Relaxed structures: Pnnm FeP2(010) on C2/m In2Si2O7(110)

6 cells of FeP2(010) on 3 of In2Si2O7(110), with [101] along [1-10]; the film is strained by −1.4% and −3.6% in the plane and +1.0% along its normal. The learned potential PET-MAD placed the film on the substrate, for up to three pairs of terminations. DFT then relaxed up to 6 Å on each side of the interface, with the rest of the substrate held and the rest of the film rigid, and the same atoms of each slab alone.

The interface (48 Fe, 24 In, 84 O, 96 P and 24 Si atoms), relaxed in r2SCAN+rVV10:
276
Lattice="-0.7343 5.3919 0 -14.1124 0 0 0 0 56" pbc="T T F"
O -9.827 2.636 6.698
O -5.123 2.636 6.698
O -0.419 2.636 6.698
O -11.467 0.377 6.92
O -6.763 0.377 6.92
O -2.059 0.377 6.92
In -13.142 4 7.383
In -8.437 4 7.383
In -3.733 4 7.383
Si -10.723 1.642 7.636
Si -6.019 1.642 7.636
Si -1.315 1.642 7.636
O -11.825 2.641 8.391
O -7.121 2.641 8.391
O -2.417 2.641 8.391
O -9.761 1.056 8.819
O -5.056 1.056 8.819
O -0.352 1.056 8.819
O -13.801 4.264 9.343
O -9.097 4.264 9.343
O -4.393 4.264 9.343
Si -13.943 0.081 9.999
Si -9.239 0.081 9.999
Si -4.534 0.081 9.999
In -12.347 2.989 10.455
In -7.643 2.989 10.455
In -2.938 2.989 10.455
O -11.241 4.825 10.784
O -6.537 4.825 10.784
O -1.833 4.825 10.784
O -13.046 1.05 10.959
O -8.342 1.05 10.959
O -3.638 1.05 10.959
O -10.926 2.233 12.009
O -6.222 2.233 12.009
O -1.518 2.233 12.009
O -13.514 3.912 12.015
O -8.81 3.912 12.015
O -4.106 3.912 12.015
In -11.611 0.275 12.444
In -6.907 0.275 12.444
In -2.203 0.275 12.444
Si -10.004 3.252 12.894
Si -5.3 3.252 12.894
Si -0.596 3.252 12.894
O -10.926 4.385 13.627
O -6.222 4.385 13.627
O -1.518 4.385 13.627
O -13.963 2.394 14.036
O -9.259 2.394 14.036
O -4.555 2.394 14.036
O -12.296 0.402 14.446
O -7.592 0.402 14.446
O -2.888 0.402 14.446
Si -13.218 1.535 15.178
Si -8.514 1.535 15.178
Si -3.81 1.535 15.178
In -11.611 4.512 15.628
In -6.907 4.512 15.628
In -2.203 4.512 15.628
O -9.708 0.875 16.057
O -5.004 0.875 16.057
O -0.3 0.875 16.057
O -12.296 2.554 16.063
O -7.592 2.554 16.063
O -2.888 2.554 16.063
O -12.045 0.02 17.195
O -7.341 0.02 17.195
O -2.637 0.02 17.195
O -10.192 3.732 17.188
O -5.488 3.732 17.188
O -0.784 3.732 17.188
In -10.877 1.774 17.623
In -6.173 1.774 17.623
In -1.468 1.774 17.623
Si -13.974 4.751 18.074
Si -9.27 4.751 18.074
Si -4.566 4.751 18.074
O -14.162 0.493 18.806
O -9.458 0.493 18.806
O -4.754 0.493 18.806
O -13.229 3.893 19.215
O -8.525 3.893 19.215
O -3.821 3.893 19.215
O -11.562 1.901 19.625
O -6.857 1.901 19.625
O -2.153 1.901 19.625
Si -12.484 3.034 20.357
Si -7.78 3.034 20.357
Si -3.075 3.034 20.357
In -10.143 0.619 20.808
In -5.438 0.619 20.808
In -0.734 0.619 20.808
O -13.678 2.374 21.236
O -8.974 2.374 21.236
O -4.27 2.374 21.236
O -11.562 4.053 21.243
O -6.857 4.053 21.243
O -2.153 4.053 21.243
O -9.466 5.244 22.217
O -11.307 1.53 22.43
O -6.577 1.477 22.406
O -1.86 1.459 22.416
O -14.147 5.256 22.393
O -4.741 5.241 22.48
In -10.136 3.302 22.779
In -5.446 3.272 22.806
In -0.709 3.274 22.76
Si -7.838 0.813 23.189
Si -12.516 0.882 23.31
Si -3.079 0.891 23.34
O -8.768 1.948 23.914
O -3.902 2.183 23.919
O -13.429 2.021 24.05
O -8.002 5.111 24.232
O -11.822 0.011 24.484
O -2.301 0.114 24.584
O -1.425 3.41 24.692
O -6.355 3.164 24.8
O -10.601 3.736 24.819
O -4.902 0.119 25.404
Si -6.94 4.622 25.365
Si -2.42 4.361 25.527
Si -11.502 4.872 25.576
In -4.814 2.109 25.868
In -9.078 2.567 25.895
In -14.314 2.147 26.036
O -9.975 0.565 26.436
O -3.326 3.442 26.501
O -12.592 4.12 26.609
O -1.288 5.126 26.557
O -7.833 4.42 26.69
P -3.029 0.258 27.996
P -7.814 1.855 28.008
P -5.414 1.124 28.138
P -10.35 2.822 28.11
P -12.767 3.707 28.146
P -1.254 4.636 28.123
Fe -0.458 2.733 28.68
Fe -9.676 0.883 28.803
Fe -3.027 3.668 28.774
Fe -7.886 5.325 28.752
Fe -12.134 1.799 28.86
Fe -5.444 4.536 28.891
P -13.968 0.795 29.482
P -2.344 1.69 29.471
P -7.266 3.391 29.477
P -9.708 4.326 29.51
P -12.174 5.256 29.531
P -4.805 2.601 29.586
P -6.894 0.704 30.813
P -9.37 1.609 30.828
P -14.33 3.438 30.804
P -2.708 4.344 30.823
P -11.839 2.517 30.867
P -5.16 5.237 30.875
Fe -0.892 5.366 31.547
Fe -2.615 0.896 31.577
Fe -5.093 1.778 31.597
Fe -7.567 2.639 31.561
Fe -10.034 3.561 31.581
Fe -12.52 4.456 31.566
P -9.977 0.103 32.333
P -12.462 0.995 32.339
P -0.817 1.918 32.312
P -3.292 2.821 32.332
P -5.778 3.7 32.347
P -8.227 4.588 32.322
P -2.918 0.118 33.652
P -5.393 1.017 33.652
P -7.867 1.916 33.652
P -10.342 2.814 33.652
P -12.816 3.713 33.652
P -1.178 4.612 33.652
Fe -9.676 0.87 34.402
Fe -12.15 1.768 34.402
Fe -0.512 2.667 34.402
Fe -2.987 3.566 34.402
Fe -5.461 4.465 34.402
Fe -7.936 5.363 34.402
P -13.96 0.723 35.156
P -2.321 1.622 35.156
P -4.796 2.52 35.156
P -7.27 3.419 35.156
P -9.745 4.318 35.156
P -12.219 5.216 35.156
P -6.904 0.724 36.49
P -9.378 1.622 36.49
P -11.853 2.521 36.49
P -14.327 3.42 36.49
P -2.689 4.318 36.49
P -5.164 5.217 36.49
Fe -2.619 0.87 37.243
Fe -5.093 1.769 37.243
Fe -7.567 2.668 37.243
Fe -10.042 3.566 37.243
Fe -12.516 4.465 37.243
Fe -0.878 5.364 37.243
P -9.973 0.118 37.993
P -12.447 1.017 37.993
P -0.809 1.916 37.993
P -3.284 2.814 37.993
P -5.758 3.713 37.993
P -8.233 4.612 37.993
P -2.918 0.118 39.33
P -5.393 1.017 39.33
P -7.867 1.916 39.33
P -10.342 2.814 39.33
P -12.816 3.713 39.33
P -1.178 4.612 39.33
Fe -9.676 0.87 40.08
Fe -12.15 1.768 40.08
Fe -0.512 2.667 40.08
Fe -2.987 3.566 40.08
Fe -5.461 4.465 40.08
Fe -7.936 5.363 40.08
P -13.96 0.723 40.834
P -2.321 1.622 40.834
P -4.796 2.52 40.834
P -7.27 3.419 40.834
P -9.745 4.318 40.834
P -12.219 5.216 40.834
P -6.904 0.724 42.168
P -9.378 1.622 42.168
P -11.853 2.521 42.168
P -14.327 3.42 42.168
P -2.689 4.318 42.168
P -5.164 5.217 42.168
Fe -2.619 0.87 42.922
Fe -5.093 1.769 42.922
Fe -7.567 2.668 42.922
Fe -10.042 3.566 42.922
Fe -12.516 4.465 42.922
Fe -0.878 5.364 42.922
P -9.973 0.118 43.672
P -12.447 1.017 43.672
P -0.809 1.916 43.672
P -3.284 2.814 43.672
P -5.758 3.713 43.672
P -8.233 4.612 43.672
P -2.922 0.108 44.989
P -5.397 1.007 44.989
P -7.871 1.906 44.989
P -10.346 2.804 44.989
P -12.82 3.703 44.989
P -1.182 4.602 44.989
Fe -9.672 0.877 45.736
Fe -12.147 1.776 45.736
Fe -0.509 2.675 45.736
Fe -2.983 3.573 45.736
Fe -5.458 4.472 45.736
Fe -7.932 5.371 45.736
P -13.951 0.733 46.474
P -2.313 1.632 46.474
P -4.788 2.53 46.474
P -7.262 3.429 46.474
P -9.736 4.328 46.474
P -12.211 5.226 46.474
P -6.894 0.774 47.825
P -9.368 1.673 47.825
P -11.843 2.571 47.825
P -14.317 3.47 47.825
P -2.679 4.369 47.825
P -5.154 5.267 47.825
Fe -0.13 0.056 48.464
Fe -2.604 0.954 48.464
Fe -5.079 1.853 48.464
Fe -7.553 2.752 48.464
Fe -10.027 3.65 48.464
Fe -12.502 4.549 48.464
P -9.981 0.191 49.383
P -12.456 1.089 49.383
P -0.818 1.988 49.383
P -3.292 2.886 49.383
P -5.767 3.785 49.383
P -8.241 4.684 49.383

The strained slab of Pnnm FeP2(010) alone (48 Fe and 96 P atoms), relaxed in r2SCAN+rVV10:
144
Lattice="-0.7343 5.3919 0 -14.1124 0 0 0 0 34.56" pbc="T T F"
P -2.934 0.132 6.513
P -5.413 1.032 6.514
P -7.883 1.929 6.513
P -10.362 2.829 6.514
P -12.832 3.727 6.513
P -1.199 4.626 6.514
Fe -7.191 0.013 7.47
Fe -9.665 0.912 7.469
Fe -12.14 1.811 7.47
Fe -0.502 2.709 7.468
Fe -2.977 3.608 7.47
Fe -5.45 4.507 7.468
P -13.971 0.709 8.082
P -2.333 1.608 8.081
P -4.807 2.506 8.082
P -7.282 3.405 8.081
P -9.756 4.304 8.082
P -12.231 5.202 8.082
P -6.904 0.717 9.453
P -9.378 1.615 9.451
P -11.853 2.514 9.453
P -14.327 3.413 9.451
P -2.689 4.311 9.453
P -5.163 5.21 9.451
Fe -2.628 0.852 10.192
Fe -5.102 1.75 10.192
Fe -7.577 2.649 10.192
Fe -10.051 3.548 10.192
Fe -12.526 4.447 10.192
Fe -0.888 5.345 10.192
P -9.988 0.092 10.94
P -12.463 0.99 10.94
P -0.825 1.889 10.94
P -3.299 2.788 10.94
P -5.773 3.687 10.94
P -8.248 4.585 10.94
P -2.926 0.102 12.271
P -5.401 1 12.271
P -7.875 1.899 12.271
P -10.35 2.798 12.271
P -12.824 3.696 12.271
P -1.186 4.595 12.271
Fe -9.684 0.853 13.02
Fe -12.159 1.752 13.02
Fe -0.52 2.651 13.02
Fe -2.995 3.549 13.02
Fe -5.469 4.448 13.02
Fe -7.944 5.346 13.02
P -13.968 0.706 13.774
P -2.33 1.605 13.774
P -4.804 2.504 13.774
P -7.279 3.402 13.774
P -9.753 4.301 13.774
P -12.227 5.2 13.774
P -6.912 0.707 15.109
P -9.386 1.606 15.109
P -11.861 2.504 15.109
P -14.335 3.403 15.109
P -2.697 4.301 15.109
P -5.172 5.2 15.109
Fe -2.627 0.854 15.862
Fe -5.101 1.752 15.862
Fe -7.575 2.651 15.862
Fe -10.05 3.55 15.862
Fe -12.524 4.448 15.862
Fe -0.886 5.347 15.862
P -9.981 0.102 16.612
P -12.455 1 16.612
P -0.817 1.899 16.612
P -3.292 2.798 16.612
P -5.766 3.696 16.612
P -8.241 4.595 16.612
P -2.926 0.102 17.949
P -5.401 1 17.949
P -7.875 1.899 17.949
P -10.35 2.798 17.949
P -12.824 3.696 17.949
P -1.186 4.595 17.949
Fe -9.684 0.853 18.699
Fe -12.159 1.752 18.699
Fe -0.52 2.651 18.699
Fe -2.995 3.549 18.699
Fe -5.469 4.448 18.699
Fe -7.944 5.346 18.699
P -13.968 0.706 19.453
P -2.33 1.605 19.453
P -4.804 2.504 19.453
P -7.279 3.402 19.453
P -9.753 4.301 19.453
P -12.227 5.2 19.453
P -6.912 0.707 20.787
P -9.386 1.606 20.787
P -11.861 2.504 20.787
P -14.335 3.403 20.787
P -2.697 4.301 20.787
P -5.172 5.2 20.787
Fe -2.627 0.854 21.541
Fe -5.101 1.752 21.541
Fe -7.575 2.651 21.541
Fe -10.05 3.55 21.541
Fe -12.524 4.448 21.541
Fe -0.886 5.347 21.541
P -9.981 0.102 22.29
P -12.455 1 22.29
P -0.817 1.899 22.29
P -3.292 2.798 22.29
P -5.766 3.696 22.29
P -8.241 4.595 22.29
P -2.93 0.092 23.607
P -5.405 0.99 23.607
P -7.879 1.889 23.607
P -10.354 2.788 23.607
P -12.828 3.686 23.607
P -1.19 4.585 23.607
Fe -9.681 0.861 24.354
Fe -12.155 1.759 24.354
Fe -0.517 2.658 24.354
Fe -2.991 3.557 24.354
Fe -5.466 4.455 24.354
Fe -7.94 5.354 24.354
P -13.959 0.716 25.093
P -2.321 1.615 25.093
P -4.796 2.514 25.093
P -7.27 3.412 25.093
P -9.745 4.311 25.093
P -12.219 5.21 25.093
P -6.902 0.757 26.443
P -9.377 1.656 26.443
P -11.851 2.555 26.443
P -14.325 3.453 26.443
P -2.687 4.352 26.443
P -5.162 5.251 26.443
Fe -0.138 0.039 27.082
Fe -2.612 0.938 27.082
Fe -5.087 1.836 27.082
Fe -7.561 2.735 27.082
Fe -10.036 3.634 27.082
Fe -12.51 4.532 27.082
P -9.989 0.174 28.002
P -12.464 1.072 28.002
P -0.826 1.971 28.002
P -3.3 2.87 28.002
P -5.775 3.768 28.002
P -8.249 4.667 28.002
